Relaxed point defects in SmThGe2 (Amm2)

Each is one defect in a periodic cell, named by the atoms that it adds and removes. Nearby atoms may have rearranged, and its site needn't be the most stable one. Unless it was free, the lattice is the bulk crystal's, which may come from another functional.

One Sm vacancy (Ge24Sm11Th12), relaxed in r2SCAN:
47
Lattice="0 0 11.0582 -8.3984 -6.4812 5.5291 16.7968 0 -22.1164" pbc="T T T"
Ge 10.49 -4.302 -15.674
Ge 14.758 0 -15.543
Sm 12.633 -2.133 -15.083
Th 10.466 -4.336 -12.61
Th 10.509 0 -12.581
Th 14.735 0 -12.459
Ge 8.398 -2.161 -12.029
Ge 12.586 -2.195 -12.024
Ge 6.298 -2.166 -10.11
Ge 10.498 -2.166 -10.11
Sm 8.398 0 -9.562
Sm 12.585 0 -9.567
Sm 8.398 -4.283 -9.486
Th 6.284 -2.124 -7.049
Th 10.513 -2.124 -7.049
Ge 12.659 0 -6.566
Ge 4.188 -4.286 -6.495
Ge 8.398 -4.263 -6.46
Ge 8.398 0 -6.543
Ge 2.1 -4.315 -4.581
Ge 6.307 -4.302 -4.616
Ge 6.264 0 -4.553
Ge 10.533 0 -4.553
Sm 4.163 -2.133 -4.025
Sm 8.398 -2.103 -4.028
Th 6.331 -4.336 -1.552
Th 2.114 -4.357 -1.52
Th 6.288 0 -1.523
Th 2.062 0 -1.401
Ge 4.211 -2.195 -0.966
Ge 0 -2.218 -0.931
Ge -2.091 -2.179 0.913
Ge 2.091 -2.179 0.913
Sm 0 -4.378 1.501
Sm 4.235 -4.349 1.504
Sm 4.212 0 1.491
Th -2.067 -2.145 3.977
Th 2.067 -2.145 3.977
Ge 4.138 0 4.492
Ge -4.188 -4.286 4.563
Ge 0 -4.32 4.558
Ge 0 0 4.807
Ge -2.1 -4.315 6.477
Ge 2.039 0 6.574
Sm 0 -2.198 7.101
Th -2.114 -4.357 9.538
Sm -4.235 -4.349 12.562

One Th vacancy (Ge24Sm12Th11), relaxed in r2SCAN:
47
Lattice="0 0 11.0582 -8.3984 -6.4812 5.5291 16.7968 0 -22.1164" pbc="T T T"
Ge 10.498 -4.249 -15.669
Ge 14.775 0 -15.551
Sm 12.614 -2.11 -15.064
Th 10.498 -4.281 -12.62
Th 10.498 0 -12.554
Th 14.712 0 -12.544
Ge 8.385 -2.154 -12.029
Ge 12.611 -2.154 -12.029
Ge 6.261 -2.19 -10.094
Ge 10.498 -2.162 -10.068
Sm 8.381 0 -9.553
Sm 12.615 0 -9.553
Sm 8.417 -4.318 -9.522
Th 6.286 -2.153 -7.039
Th 10.498 -2.093 -7.033
Ge 4.212 -4.327 -6.5
Ge 8.367 0 -6.532
Ge 12.629 0 -6.532
Ge 8.429 -4.333 -6.389
Ge 6.337 -4.291 -4.565
Ge 2.1 -4.319 -4.539
Ge 6.221 0 -4.493
Ge 10.498 0 -4.523
Sm 4.18 -2.163 -3.993
Sm 8.382 -2.11 -4.006
Th 2.1 -4.388 -1.504
Th 6.311 -4.328 -1.51
Th 6.284 0 -1.486
Ge 0.03 -2.148 -0.86
Ge 4.169 -2.148 -0.86
Ge 2.1 -2.232 0.918
Ge -2.061 -2.19 0.964
Sm 0.066 0 1.447
Sm 4.133 0 1.447
Sm -0.016 -4.371 1.523
Sm 4.215 -4.371 1.523
Th -2.087 -2.153 4.02
Th 2.1 -2.2 3.967
Ge 0.045 0 4.531
Ge 4.154 0 4.531
Ge -0.013 -4.327 4.558
Ge -4.229 -4.333 4.669
Ge 2.1 0 6.321
Ge -2.138 -4.291 6.493
Sm 0.019 -2.163 7.065
Th -2.112 -4.328 9.549
Sm -4.218 -4.318 12.594

One Ge vacancy (Ge23Sm12Th12), relaxed in r2SCAN:
47
Lattice="0 0 11.0582 -8.3984 -6.4812 5.5291 16.7968 0 -22.1164" pbc="T T T"
Ge 16.786 0 -17.478
Ge 10.498 -4.327 -15.581
Ge 14.694 0 -15.636
Sm 12.596 -2.164 -15.081
Th 10.498 0 -12.579
Th 14.693 0 -12.58
Th 10.498 -4.362 -12.545
Ge 8.412 -2.173 -12.031
Ge 12.584 -2.173 -12.031
Ge 6.302 -2.158 -10.098
Ge 10.498 -2.215 -10.072
Sm 8.413 0 -9.561
Sm 12.583 0 -9.561
Sm 8.334 -4.315 -9.539
Th 6.309 -2.154 -7.056
Th 10.498 -2.173 -7.034
Ge 4.186 -4.308 -6.502
Ge 8.388 -4.336 -6.511
Ge 8.406 0 -6.537
Ge 12.59 0 -6.537
Ge 6.296 -4.323 -4.569
Ge 6.302 0 -4.578
Ge 10.498 0 -4.571
Ge 2.1 -4.266 -4.543
Sm 4.264 -2.166 -4.01
Sm 8.4 -2.164 -4.023
Th 2.1 -4.308 -1.505
Th 6.289 -4.327 -1.527
Th 2.1 0 -1.459
Th 6.303 0 -1.522
Ge -0.01 -2.145 -0.982
Ge 4.209 -2.145 -0.982
Ge -2.103 -2.158 0.96
Ge 2.1 -2.154 1.007
Sm 0.002 -4.318 1.506
Sm 4.197 -4.318 1.506
Sm 0.003 0 1.516
Sm 4.197 0 1.516
Th -2.11 -2.154 4.002
Th 2.1 -2.119 4.042
Ge -4.189 -4.336 4.547
Ge 0.014 -4.308 4.556
Ge 4.21 0 4.638
Ge -2.097 -4.323 6.489
Sm -0.065 -2.166 7.048
Th -2.09 -4.327 9.531
Sm -4.134 -4.315 12.577
